Relaxed structures from a DFT study of the (-111) twin boundary in monoclinic HfO2

They can include metastable forms and reference structures, such as a clean host or a free molecule. Learned potentials proposed many of the starting structures, and made any amorphous part.

The boundary's supercell (120 Hf and 240 O atoms), relaxed in r2SCAN:
360
Lattice="10.2331 -6.5272 0 9.9524 6.5272 0 3.0351 1.2752 31.4417" pbc="T T T"
Hf 1.741 -0.331 0.096
Hf 8.47 -0.331 0.096
Hf 15.198 -0.331 0.096
O 3.689 -1.222 0.229
O 10.418 -1.222 0.229
O 17.146 -1.222 0.229
Hf 10.227 -3.258 0.344
Hf 6.723 3.269 0.344
Hf 13.451 3.269 0.344
O 10.467 -5.45 0.652
O 6.963 1.077 0.652
O 13.691 1.077 0.652
O 8.242 -2.345 0.867
O 14.971 -2.345 0.867
O 11.466 4.182 0.867
O 5.439 -3.166 1.237
O 12.168 -3.166 1.237
O 8.663 3.361 1.237
O 4.791 0.75 1.906
O 11.52 0.75 1.906
O 18.248 0.75 1.906
O 1.979 -0.041 2.291
O 8.707 -0.041 2.291
O 15.436 -0.041 2.291
O 9.988 -3.483 2.49
O 6.484 3.044 2.49
O 13.212 3.044 2.49
Hf 10.22 -5.674 2.802
Hf 6.715 0.853 2.802
Hf 13.444 0.853 2.802
O 6.529 -1.18 2.882
O 13.258 -1.18 2.882
O 9.753 5.347 2.882
Hf 8.476 -2.067 3.058
Hf 15.204 -2.067 3.058
Hf 11.7 4.46 3.058
Hf 5.234 -2.709 3.227
Hf 11.962 -2.709 3.227
Hf 8.457 3.818 3.227
O 7.183 -3.626 3.378
O 13.912 -3.626 3.378
O 10.407 2.901 3.378
Hf 3.52 0.861 3.499
Hf 10.248 0.861 3.499
Hf 16.977 0.861 3.499
O 3.702 -1.325 3.785
O 10.431 -1.325 3.785
O 17.159 -1.325 3.785
O 11.741 -4.753 4.028
O 8.236 1.774 4.028
O 14.965 1.774 4.028
O 5.457 0.941 4.411
O 12.186 0.941 4.411
O 18.914 0.941 4.411
O 8.233 -1.614 5.055
O 14.962 -1.614 5.055
O 11.457 4.913 5.056
O 5.452 -2.428 5.372
O 12.181 -2.428 5.372
O 8.676 4.099 5.372
O 3.253 0.626 5.623
O 9.982 0.626 5.623
O 16.71 0.626 5.623
O 9.98 -3.577 5.969
Hf 3.468 -1.534 5.957
Hf 10.197 -1.534 5.956
Hf 16.925 -1.534 5.957
O 6.475 2.95 5.969
O 13.203 2.95 5.968
Hf 11.901 -4.446 6.069
Hf 8.397 2.081 6.069
Hf 15.125 2.081 6.07
Hf 5.185 1.392 6.47
Hf 11.913 1.392 6.47
Hf 18.642 1.392 6.47
O 10.697 -5.942 6.735
Hf 7.019 -1.577 6.681
Hf 13.747 -1.577 6.681
O 7.193 0.585 6.735
O 13.921 0.585 6.735
Hf 10.243 4.95 6.681
O 13.679 -3.786 6.936
O 10.174 2.741 6.936
O 16.903 2.742 6.935
O 5.085 -0.698 7.163
O 11.813 -0.698 7.163
O 18.542 -0.698 7.163
O 8.928 -1.324 7.523
O 15.657 -1.324 7.523
O 12.152 5.203 7.523
O 8.84 -4.296 8.329
O 5.335 2.232 8.329
O 12.064 2.231 8.329
O 11.595 -3.29 8.553
O 8.09 3.237 8.552
O 14.819 3.236 8.551
O 6.965 -1.935 8.869
O 13.693 -1.935 8.869
O 10.189 4.592 8.869
O 3.54 0.361 9.001
O 10.268 0.361 9.001
O 16.997 0.361 9.001
Hf 13.621 -4.093 9.155
Hf 10.117 2.434 9.155
Hf 16.845 2.434 9.155
Hf 5.011 -1.13 9.321
Hf 11.74 -1.13 9.321
Hf 18.468 -1.13 9.321
Hf 8.438 -0.54 9.532
Hf 15.167 -0.54 9.532
Hf 11.662 5.987 9.532
O 6.447 0.322 9.729
O 13.176 0.322 9.729
O 19.905 0.322 9.729
Hf 10.159 -4.137 9.814
Hf 6.654 2.39 9.814
Hf 13.383 2.39 9.814
O 9.88 -1.953 10.114
O 16.609 -1.953 10.114
O 13.104 4.574 10.114
O 12.072 -5.027 10.355
O 8.568 1.5 10.355
O 15.296 1.5 10.355
O 8.123 -3.993 10.751
O 4.618 2.534 10.751
O 11.347 2.534 10.751
O 5.353 -1.701 11.294
O 12.082 -1.701 11.294
O 8.577 4.826 11.294
O 8.148 -0.849 11.672
O 14.877 -0.849 11.672
O 11.372 5.679 11.672
O 10.346 -3.932 11.975
O 6.842 2.595 11.975
O 13.57 2.595 11.975
Hf 10.122 -1.745 12.248
Hf 16.851 -1.745 12.248
Hf 13.346 4.782 12.248
O 3.6 0.303 12.306
O 10.328 0.303 12.306
O 17.056 0.303 12.306
Hf 11.863 -5.345 12.495
Hf 8.358 1.182 12.495
Hf 15.087 1.182 12.495
Hf 4.867 1.863 12.686
Hf 11.596 1.863 12.686
Hf 18.324 1.863 12.686
O 13.14 -3.798 12.891
Hf 6.627 -1.76 12.904
Hf 13.356 -1.76 12.904
O 9.636 2.729 12.891
O 16.364 2.729 12.892
Hf 9.851 4.767 12.904
O 6.389 0.423 13.222
O 13.117 0.423 13.223
O 19.846 0.423 13.222
O 8.607 -2.643 13.456
O 15.335 -2.643 13.456
O 11.831 3.884 13.456
O 11.417 -1.818 13.815
O 7.913 4.709 13.815
O 14.641 4.709 13.815
O 1.846 0.697 14.481
O 8.575 0.697 14.481
O 15.303 0.697 14.481
O 4.644 1.558 14.856
O 11.372 1.558 14.856
O 18.101 1.558 14.856
O 6.864 -1.547 15.069
O 13.593 -1.547 15.069
O 10.088 4.98 15.069
Hf 6.628 0.641 15.373
Hf 13.357 0.641 15.373
Hf 20.085 0.641 15.373
O 10.327 -3.844 15.455
O 6.823 2.683 15.455
O 13.551 2.683 15.455
Hf 8.372 -2.951 15.639
Hf 15.101 -2.951 15.638
Hf 11.596 3.576 15.638
Hf 11.625 -2.301 15.803
Hf 8.12 4.227 15.803
Hf 14.848 4.227 15.803
O 9.669 -1.408 15.987
O 16.398 -1.408 15.987
O 12.893 5.119 15.987
Hf 3.135 0.634 16.068
Hf 9.864 0.634 16.068
Hf 16.592 0.634 16.068
O 13.133 -3.705 16.373
O 9.628 2.822 16.373
O 16.356 2.822 16.373
O 5.12 -0.282 16.585
O 11.848 -0.283 16.585
O 18.577 -0.283 16.585
O 7.917 0.578 16.961
O 14.646 0.578 16.961
O 21.374 0.578 16.961
O 8.579 -3.434 17.627
O 15.308 -3.434 17.627
O 11.803 3.093 17.627
O 11.39 -2.609 17.985
O 7.885 3.918 17.985
O 14.614 3.918 17.985
O 3.375 0.853 18.219
O 10.103 0.853 18.219
O 16.832 0.853 18.219
Hf 13.37 -3.492 18.538
Hf 9.865 3.036 18.538
Hf 16.593 3.036 18.538
O 6.856 -1.454 18.55
O 13.585 -1.454 18.55
O 10.08 5.073 18.55
Hf 4.896 -0.588 18.755
Hf 11.625 -0.588 18.755
Hf 18.353 -0.588 18.755
Hf 8.134 0.093 18.947
Hf 14.862 0.093 18.947
Hf 11.357 6.621 18.947
O 6.164 0.972 19.136
O 12.893 0.972 19.136
O 19.621 0.972 19.136
Hf 9.874 -3.507 19.193
Hf 6.37 3.02 19.193
Hf 13.098 3.02 19.193
O 9.65 -1.32 19.467
O 16.379 -1.32 19.467
O 12.874 5.207 19.467
O 11.848 -4.403 19.769
O 8.344 2.124 19.769
O 15.072 2.124 19.769
O 14.643 -3.551 20.147
O 11.139 2.976 20.147
O 17.867 2.976 20.148
O 11.874 -1.259 20.691
O 18.602 -1.259 20.691
O 15.098 5.268 20.691
O 7.924 -0.225 21.086
O 14.653 -0.225 21.087
O 11.148 6.302 21.086
O 10.116 -3.299 21.327
O 6.612 3.228 21.327
O 13.34 3.228 21.327
Hf 9.838 -1.115 21.628
Hf 16.566 -1.115 21.628
Hf 13.062 5.412 21.628
O 3.316 0.953 21.713
O 10.044 0.953 21.713
O 16.773 0.953 21.713
Hf 11.558 -4.712 21.909
Hf 8.054 1.815 21.909
Hf 14.782 1.815 21.909
Hf 4.752 2.405 22.121
Hf 11.481 2.405 22.121
Hf 18.209 2.405 22.121
Hf 6.375 -1.159 22.287
Hf 13.104 -1.159 22.287
Hf 9.599 5.368 22.287
O 6.224 0.914 22.441
O 12.952 0.914 22.441
O 19.681 0.914 22.441
O 13.032 -3.317 22.572
O 9.527 3.21 22.572
O 16.256 3.21 22.573
O 8.402 -1.961 22.89
O 15.13 -1.962 22.889
O 11.626 4.565 22.889
O 11.157 -0.956 23.113
O 17.885 -0.956 23.113
O 14.381 5.571 23.113
O 11.068 -3.928 23.919
O 7.564 2.599 23.919
O 14.292 2.599 23.919
O 4.679 1.974 24.279
O 11.407 1.974 24.279
O 18.136 1.973 24.279
O 6.317 -1.466 24.506
O 13.046 -1.466 24.506
O 9.541 5.061 24.506
O 9.3 0.69 24.707
O 16.028 0.69 24.707
O 12.523 7.218 24.707
Hf 12.978 -3.675 24.76
Hf 9.473 2.852 24.76
Hf 16.202 2.852 24.76
Hf 4.579 -0.116 24.972
Hf 11.307 -0.116 24.972
Hf 18.036 -0.116 24.972
Hf 8.095 -0.806 25.372
Hf 14.824 -0.806 25.372
Hf 11.319 5.721 25.372
O 10.017 -1.675 25.473
O 16.746 -1.675 25.473
Hf 6.295 2.809 25.485
Hf 13.024 2.809 25.485
Hf 19.752 2.809 25.485
O 13.241 4.852 25.473
O 6.51 0.649 25.819
O 13.239 0.649 25.819
O 19.967 0.649 25.819
O 14.544 -2.824 26.07
O 11.04 3.703 26.07
O 17.768 3.703 26.07
O 11.764 -3.638 26.386
O 8.259 2.889 26.386
O 14.987 2.89 26.386
O 4.306 0.334 27.031
O 11.035 0.334 27.031
O 17.763 0.334 27.031
O 8.256 -0.499 27.414
O 14.984 -0.499 27.414
O 11.48 6.028 27.414
O 6.061 2.6 27.657
O 12.79 2.6 27.657
O 19.518 2.6 27.657
Hf 6.244 0.414 27.943
Hf 12.972 0.414 27.943
Hf 19.701 0.414 27.943
O 12.813 -1.626 28.064
O 9.309 4.902 28.064
O 16.037 4.902 28.064
Hf 14.763 -2.543 28.215
Hf 11.258 3.984 28.215
Hf 17.987 3.984 28.215
Hf 11.521 -3.185 28.384
Hf 8.016 3.342 28.384
Hf 14.745 3.342 28.384
O 13.467 -4.072 28.56
Hf 9.777 0.422 28.639
Hf 16.505 0.422 28.639
O 9.963 2.456 28.56
O 16.691 2.456 28.56
Hf 13.001 6.949 28.639
O 10.008 -1.769 28.952
O 16.737 -1.769 28.952
O 13.232 4.759 28.952
O 7.785 1.316 29.151
O 14.513 1.316 29.151
O 21.242 1.316 29.151
O 4.972 0.525 29.536
O 11.701 0.525 29.536
O 18.429 0.525 29.536
O 14.558 -2.086 30.205
O 11.053 4.442 30.205
O 17.781 4.442 30.205
O 11.754 -2.907 30.574
O 8.25 3.62 30.574
O 14.978 3.62 30.574
O 9.529 0.198 30.79
O 16.258 0.198 30.79
O 12.753 6.725 30.79
Hf 9.769 -1.994 31.098
Hf 16.498 -1.994 31.098
Hf 12.993 4.533 31.098
O 6.074 2.497 31.213
O 12.803 2.497 31.213
O 19.531 2.497 31.213
Hf 8.022 1.606 31.345
Hf 14.751 1.606 31.345
Hf 21.479 1.606 31.345
